Relaxed crystal structures

Sc2WO6 (P42/mnm), relaxed in r2SCAN:
{"group": "P4_2/mnm", "cell": {"a": 4.755, "c": 9.333}, "sites": [["W", "2a", 0, 0, 0], ["Sc", "4e", 0, 0, 0.3336], ["O", "4f", 0.2874, 0.2874, 0], ["O", "8j", 0.3102, 0.3102, 0.347]]}

Sc2WO6 (P2/c), relaxed in r2SCAN:
{"group": "P2/c", "cell": {"a": 7.337, "b": 5.083, "c": 10.873, "beta": 104.92}, "sites": [["Sc", "2e", 0, 0.7419, 0.25], ["Sc", "2f", 0.5, 0.6884, 0.25], ["Sc", "4g", 0.2042, 0.1782, 0.081], ["W", "4g", 0.2779, 0.2596, 0.3862], ["O", "4g", 0.1562, 0.552, 0.4315], ["O", "4g", 0.5163, 0.3641, 0.382], ["O", "4g", 0.2899, 0.9729, 0.2686], ["O", "4g", 0.0537, 0.0429, 0.3941], ["O", "4g", 0.3692, 0.1482, 0.5533], ["O", "4g", 0.1991, 0.4618, 0.2199]]}

Sc2MoO6 (P2/c), relaxed in r2SCAN:
{"group": "P2/c", "cell": {"a": 7.328, "b": 5.07, "c": 10.863, "beta": 105.12}, "sites": [["Sc", "2e", 0, 0.7394, 0.25], ["Sc", "2f", 0.5, 0.6844, 0.25], ["Sc", "4g", 0.2008, 0.1782, 0.0815], ["Mo", "4g", 0.2807, 0.2579, 0.3878], ["O", "4g", 0.1546, 0.5451, 0.4309], ["O", "4g", 0.5173, 0.3601, 0.3834], ["O", "4g", 0.2888, 0.9761, 0.2672], ["O", "4g", 0.0554, 0.0364, 0.3953], ["O", "4g", 0.3709, 0.1496, 0.5542], ["O", "4g", 0.2032, 0.4669, 0.2192]]}

Y2WO6 (P212121), relaxed in r2SCAN:
{"group": "P2_12_12_1", "cell": {"a": 5.22, "b": 9.049, "c": 9.905}, "sites": [["Y", "4a", -0.0196, 0.397, 0.0344], ["Y", "4a", -0.0369, 0.2805, 0.6281], ["W", "4a", -0.0392, 0.005, 0.1529], ["O", "4a", 0.1749, 1.0472, 0.2965], ["O", "4a", 0.6831, 0.1374, 0.1806], ["O", "4a", 0.0827, 0.156, 0.0307], ["O", "4a", 0.7525, 0.9102, 1.0064], ["O", "4a", 0.2307, 0.8871, 0.0679], ["O", "4a", 0.8068, 0.8608, 0.2635]]}

Sc2WO6 (P212121), relaxed in r2SCAN:
{"group": "P2_12_12_1", "cell": {"a": 4.766, "b": 8.752, "c": 10.129}, "sites": [["Sc", "4a", 0.9983, 0.3516, 0.1006], ["Sc", "4a", 1.0048, 0.3183, 0.647], ["W", "4a", 0.9994, -0.0051, 0.1252], ["O", "4a", 0.2247, 0.0057, 0.2814], ["O", "4a", 0.7689, 0.1631, 0.1904], ["O", "4a", 0.222, 0.159, 0.0508], ["O", "4a", 0.7849, 0.9866, -0.0352], ["O", "4a", 0.2237, 0.8423, 0.0453], ["O", "4a", 0.7731, 0.851, 0.2136]]}

Sc2WO6 (P-31m), relaxed in r2SCAN:
{"group": "P-31m", "cell": {"a": 5.165, "c": 4.393}, "sites": [["W", "1a", 0, 0, 0], ["Sc", "2d", "1/3", "2/3", 0.5], ["O", "6k", 0.309, 0, 0.2474]]}

Sc2WO6 (P21/c), relaxed in r2SCAN:
{"group": "P2_1/c", "cell": {"a": 5.084, "b": 15.292, "c": 5.34, "beta": 102.44}, "sites": [["Sc", "4e", 0.2953, 0.0133, 0.2098], ["Sc", "4e", 0.2675, 0.6833, 0.2613], ["W", "4e", 0.249, 0.3594, 0.1948], ["O", "4e", 0.0513, 0.4295, 0.3613], ["O", "4e", 0.9707, 0.2752, 0.1102], ["O", "4e", 0.0508, 0.4016, 0.8665], ["O", "4e", 0.5227, 0.4123, 0.0351], ["O", "4e", 0.462, 0.2339, -0.1414], ["O", "4e", 0.5338, 0.4163, 0.5108]]}

Sc2WO6 (C2/c), relaxed in r2SCAN:
{"group": "C2/c", "cell": {"a": 14.972, "b": 5.243, "c": 11.012, "beta": 115.55}, "sites": [["Sc", "4c", 0.25, 0.75, 0.5], ["Sc", "4e", 0, 0.6722, 0.25], ["Sc", "8f", 0.1773, 0.2668, 0.2592], ["W", "8f", 0.0968, 0.2355, 0.4921], ["O", "8f", 0.1924, 0.4625, 0.619], ["O", "8f", 0.975, 0.3322, 0.3624], ["O", "8f", 0.1258, 1.0164, 0.374], ["O", "8f", 0.1972, -0.022, 0.6206], ["O", "8f", 0.0381, 0.176, 0.6038], ["O", "8f", 0.1329, 0.5045, 0.3806]]}

ScGaWO6 (C2/c), relaxed in r2SCAN:
{"group": "C2/c", "cell": {"a": 15.353, "b": 5.602, "c": 10.856, "beta": 119.27}, "sites": [["Sc", "4c", 0.25, 0.75, 0.5], ["Sc", "4e", 0, 0.649, 0.25], ["Ga", "8f", 0.1514, 0.26, 0.2594], ["W", "8f", 0.0941, 0.1398, 0.5089], ["O", "8f", 0.1971, 0.3211, 0.6197], ["O", "8f", 0.9996, 0.3372, 0.3749], ["O", "8f", 0.1404, 1.0284, 0.3809], ["O", "8f", 0.1603, -0.1646, 0.6021], ["O", "8f", 0.0249, 0.1275, 0.611], ["O", "8f", 0.1473, 0.5406, 0.3427]]}
